Relaxed structures from a DFT study of Al(CH3)ClI adsorbed on Al/Sc-terminated Al3Sc(111)

They can include metastable forms and reference structures, such as a clean host or a free molecule. Learned potentials proposed many of the starting structures, and made any amorphous part.

A slab (Al49CClH3ISc16), relaxed in rev-vdW-DF2 with the first 32 atoms held:
71
Lattice="11.5808 0 0 -5.7904 10.0292 0 0 0 25" pbc="T T F"
Sc 0 0 6
Al 2.895 0 6
Sc 5.79 0 6
Al 8.686 0 6
Al -1.448 2.507 6
Al 1.448 2.507 6
Al 4.343 2.507 6
Al 7.238 2.507 6
Sc -2.895 5.015 6
Al 0 5.015 6
Sc 2.895 5.015 6
Al 5.79 5.015 6
Al -4.343 7.522 6
Al -1.448 7.522 6
Al 1.448 7.522 6
Al 4.343 7.522 6
Al 1.448 0.836 8.364
Al 4.343 0.836 8.364
Al 7.238 0.836 8.364
Al 10.133 0.836 8.364
Sc 0 3.343 8.364
Al 2.895 3.343 8.364
Sc 5.79 3.343 8.364
Al 8.686 3.343 8.364
Al -1.448 5.85 8.364
Al 1.448 5.85 8.364
Al 4.343 5.85 8.364
Al 7.238 5.85 8.364
Sc -2.895 8.358 8.364
Al 0 8.358 8.364
Sc 2.895 8.358 8.364
Al 5.79 8.358 8.364
Al -0.013 1.696 10.743
Sc 2.907 1.664 10.742
Sc 8.69 1.677 10.701
Al 4.335 4.205 10.745
Sc -0.007 6.687 10.703
Sc 5.781 6.696 10.723
Al -4.343 9.182 10.739
Al 5.807 1.685 10.763
Al -1.417 4.165 10.771
Al 1.431 4.172 10.815
Al 7.202 4.167 10.772
Al -2.9 6.732 10.774
Al 2.879 6.704 10.802
Al -1.457 9.179 10.77
Al 1.451 9.193 10.794
Al 4.294 9.177 10.767
Sc 11.552 0.005 13.044
Al 4.39 2.61 13.064
Sc -2.893 5.025 13.054
Al -2.993 9.961 13.126
Sc 5.74 0.043 13.169
Al -1.438 2.535 13.236
Al 1.406 2.491 13.161
Al 7.259 2.545 13.202
Al -0.043 5.012 13.219
Al 5.827 4.989 13.188
Al -1.472 7.525 13.237
Al 1.433 7.578 13.221
Al 4.311 7.587 13.209
Al 8.657 0.002 13.251
Sc 2.896 5.022 13.254
Al -4.35 7.542 13.277
Al 2.449 2.946 15.527
I 4.538 1.024 15.809
Cl 3.217 5.043 15.863
H 1.012 1.415 17.01
C 1.346 2.462 17.073
H 0.454 3.108 17.101
H 1.896 2.597 18.017

A slab (Al49CClH3ISc16), relaxed in rev-vdW-DF2 with the first 32 atoms held:
71
Lattice="11.5808 0 0 -5.7904 10.0292 0 0 0 25" pbc="T T F"
Sc 0 0 6
Al 2.895 0 6
Sc 5.79 0 6
Al 8.686 0 6
Al -1.448 2.507 6
Al 1.448 2.507 6
Al 4.343 2.507 6
Al 7.238 2.507 6
Sc -2.895 5.015 6
Al 0 5.015 6
Sc 2.895 5.015 6
Al 5.79 5.015 6
Al -4.343 7.522 6
Al -1.448 7.522 6
Al 1.448 7.522 6
Al 4.343 7.522 6
Al 1.448 0.836 8.364
Al 4.343 0.836 8.364
Al 7.238 0.836 8.364
Al 10.133 0.836 8.364
Sc 0 3.343 8.364
Al 2.895 3.343 8.364
Sc 5.79 3.343 8.364
Al 8.686 3.343 8.364
Al -1.448 5.85 8.364
Al 1.448 5.85 8.364
Al 4.343 5.85 8.364
Al 7.238 5.85 8.364
Sc -2.895 8.358 8.364
Al 0 8.358 8.364
Sc 2.895 8.358 8.364
Al 5.79 8.358 8.364
Al 0.007 1.683 10.737
Sc 2.89 1.662 10.723
Al 5.772 1.661 10.749
Sc 8.685 1.688 10.743
Sc 0 6.681 10.706
Sc 5.784 6.694 10.704
Al 4.329 9.177 10.741
Al -1.434 4.179 10.77
Al 1.406 4.152 10.776
Al 4.366 4.16 10.765
Al 7.212 4.186 10.764
Al -2.896 6.702 10.801
Al 2.889 6.727 10.775
Al -4.309 9.167 10.759
Al -1.454 9.176 10.799
Al 1.455 9.189 10.811
Sc 5.799 10.002 13.046
Al -1.34 2.464 13.124
Al 7.125 2.503 13.063
Sc 2.883 5.013 13.053
Al 4.341 2.569 13.186
Al 0 4.982 13.227
Al 5.743 5.006 13.19
Sc 8.673 4.953 13.165
Al -1.477 7.486 13.236
Al 1.463 7.502 13.228
Al 4.323 7.518 13.241
Al -2.943 9.958 13.198
Al 2.922 9.998 13.158
Sc 5.784 0.001 13.256
Al 1.446 2.493 13.286
Al 7.245 7.507 13.252
Al 7.816 0.64 15.528
I 8.465 3.418 15.795
Cl 5.611 0.282 15.865
H 9.852 0.169 17.024
H 2.867 8.877 17.129
C 2.987 9.971 17.087
H 8.385 0.366 18.024

A slab (Al49CClH3ISc16), relaxed in rev-vdW-DF2 with the first 32 atoms held:
71
Lattice="11.5808 0 0 -5.7904 10.0292 0 0 0 25" pbc="T T F"
Sc 0 0 6
Al 2.895 0 6
Sc 5.79 0 6
Al 8.686 0 6
Al -1.448 2.507 6
Al 1.448 2.507 6
Al 4.343 2.507 6
Al 7.238 2.507 6
Sc -2.895 5.015 6
Al 0 5.015 6
Sc 2.895 5.015 6
Al 5.79 5.015 6
Al -4.343 7.522 6
Al -1.448 7.522 6
Al 1.448 7.522 6
Al 4.343 7.522 6
Al 1.448 0.836 8.364
Al 4.343 0.836 8.364
Al 7.238 0.836 8.364
Al 10.133 0.836 8.364
Sc 0 3.343 8.364
Al 2.895 3.343 8.364
Sc 5.79 3.343 8.364
Al 8.686 3.343 8.364
Al -1.448 5.85 8.364
Al 1.448 5.85 8.364
Al 4.343 5.85 8.364
Al 7.238 5.85 8.364
Sc -2.895 8.358 8.364
Al 0 8.358 8.364
Sc 2.895 8.358 8.364
Al 5.79 8.358 8.364
Al -0.004 1.692 10.746
Sc 2.886 1.688 10.71
Sc 8.678 1.658 10.703
Al 1.447 4.163 10.727
Sc 5.776 6.684 10.714
Al 5.788 1.681 10.784
Al -1.433 4.156 10.79
Al 4.383 4.159 10.753
Al 7.219 4.161 10.785
Al -2.921 6.693 10.758
Sc -0.014 6.668 10.757
Al 2.885 6.715 10.761
Al -4.324 9.171 10.752
Al -1.479 9.19 10.8
Al 1.446 9.18 10.786
Al 4.295 9.165 10.769
Sc 2.928 5.012 13.036
Sc 5.794 10.017 13.049
Al 10.162 2.447 13.148
Al -1.455 7.549 13.093
Al 2.837 0.107 13.169
Al 1.414 2.541 13.214
Al 7.227 2.536 13.187
Al 4.377 2.566 13.182
Sc -2.869 5.013 13.169
Al 0.102 4.966 13.196
Al 5.797 4.995 13.245
Al -4.325 7.546 13.192
Al 1.524 7.501 13.205
Sc -0.01 10.027 13.237
Al 2.924 9.981 13.216
Al 4.346 7.526 13.265
Al -1.849 9.022 15.302
I -1.357 5.096 15.649
Cl 5.883 0.013 15.87
H -3.728 7.921 16.672
C -2.853 8.541 16.912
H -3.2 9.457 17.417
H -2.21 7.986 17.611

A slab (Al49CClH3ISc16), relaxed in rev-vdW-DF2 with the first 32 atoms held:
71
Lattice="11.5808 0 0 -5.7904 10.0292 0 0 0 25" pbc="T T F"
Sc 0 0 6
Al 2.895 0 6
Sc 5.79 0 6
Al 8.686 0 6
Al -1.448 2.507 6
Al 1.448 2.507 6
Al 4.343 2.507 6
Al 7.238 2.507 6
Sc -2.895 5.015 6
Al 0 5.015 6
Sc 2.895 5.015 6
Al 5.79 5.015 6
Al -4.343 7.522 6
Al -1.448 7.522 6
Al 1.448 7.522 6
Al 4.343 7.522 6
Al 1.448 0.836 8.364
Al 4.343 0.836 8.364
Al 7.238 0.836 8.364
Al 10.133 0.836 8.364
Sc 0 3.343 8.364
Al 2.895 3.343 8.364
Sc 5.79 3.343 8.364
Al 8.686 3.343 8.364
Al -1.448 5.85 8.364
Al 1.448 5.85 8.364
Al 4.343 5.85 8.364
Al 7.238 5.85 8.364
Sc -2.895 8.358 8.364
Al 0 8.358 8.364
Sc 2.895 8.358 8.364
Al 5.79 8.358 8.364
Sc 2.896 1.678 10.711
Sc 8.67 1.669 10.728
Al -1.43 4.176 10.744
Al 7.218 4.186 10.744
Sc -0.008 6.675 10.704
Sc 5.797 6.7 10.734
Al 4.364 9.191 10.724
Al -0.003 1.689 10.814
Al 5.778 1.688 10.781
Al 1.413 4.154 10.769
Al 4.385 4.161 10.772
Al -2.892 6.735 10.763
Al 2.892 6.716 10.762
Al -4.328 9.206 10.794
Al -1.461 9.19 10.82
Al 1.437 9.173 10.762
Sc 2.899 4.989 13.048
Al 2.963 9.91 12.995
Al 7.223 2.64 13.096
Sc -2.874 5.034 13.052
Sc 5.875 0.021 13.219
Al -1.437 2.543 13.194
Al 1.461 2.519 13.25
Al 4.372 2.531 13.24
Al 0.006 4.977 13.248
Al -4.245 7.524 13.179
Al 1.474 7.47 13.178
Al 4.269 7.47 13.186
Al -2.856 10.014 13.235
Sc 5.774 10.011 13.234
Al 5.792 5.021 13.293
Al -1.428 7.537 13.271
Cl 7.374 0.393 15.452
Al 9.67 1.191 15.46
I 5.603 9.244 16.127
H 8.877 3.167 16.88
C 9.619 2.368 17.029
H -0.977 2.835 17.184
H 9.352 1.812 17.941

A slab (Al49CClH3ISc16), relaxed in rev-vdW-DF2 with the first 32 atoms held:
71
Lattice="11.5808 0 0 -5.7904 10.0292 0 0 0 25" pbc="T T F"
Sc 0 0 6
Al 2.895 0 6
Sc 5.79 0 6
Al 8.686 0 6
Al -1.448 2.507 6
Al 1.448 2.507 6
Al 4.343 2.507 6
Al 7.238 2.507 6
Sc -2.895 5.015 6
Al 0 5.015 6
Sc 2.895 5.015 6
Al 5.79 5.015 6
Al -4.343 7.522 6
Al -1.448 7.522 6
Al 1.448 7.522 6
Al 4.343 7.522 6
Al 1.448 0.836 8.364
Al 4.343 0.836 8.364
Al 7.238 0.836 8.364
Al 10.133 0.836 8.364
Sc 0 3.343 8.364
Al 2.895 3.343 8.364
Sc 5.79 3.343 8.364
Al 8.686 3.343 8.364
Al -1.448 5.85 8.364
Al 1.448 5.85 8.364
Al 4.343 5.85 8.364
Al 7.238 5.85 8.364
Sc -2.895 8.358 8.364
Al 0 8.358 8.364
Sc 2.895 8.358 8.364
Al 5.79 8.358 8.364
Al -0.004 1.692 10.747
Sc 2.886 1.688 10.71
Sc 8.678 1.658 10.703
Al 1.447 4.163 10.727
Sc 5.776 6.684 10.714
Al 5.788 1.68 10.784
Al -1.433 4.155 10.79
Al 4.383 4.159 10.754
Al 7.219 4.161 10.785
Al -2.921 6.692 10.758
Sc -0.014 6.668 10.757
Al 2.886 6.715 10.761
Al -4.324 9.171 10.752
Al -1.479 9.19 10.8
Al 1.446 9.179 10.786
Al 4.295 9.165 10.769
Sc 2.928 5.012 13.037
Sc 5.794 10.017 13.049
Al 10.162 2.447 13.149
Al -1.455 7.549 13.093
Al 2.837 0.106 13.169
Al 1.414 2.54 13.215
Al 7.226 2.535 13.188
Al 4.377 2.565 13.183
Sc -2.87 5.013 13.169
Al 0.102 4.965 13.197
Al 5.797 4.995 13.245
Al -4.325 7.547 13.191
Al 1.524 7.501 13.206
Sc -0.01 10.027 13.236
Al 2.923 9.981 13.216
Al 4.346 7.525 13.265
Al -1.846 9.022 15.304
I -1.357 5.104 15.649
Cl 5.884 0.012 15.872
H -3.7 7.88 16.671
C -2.856 8.542 16.91
H -3.251 9.454 17.383
H -2.202 8.034 17.635
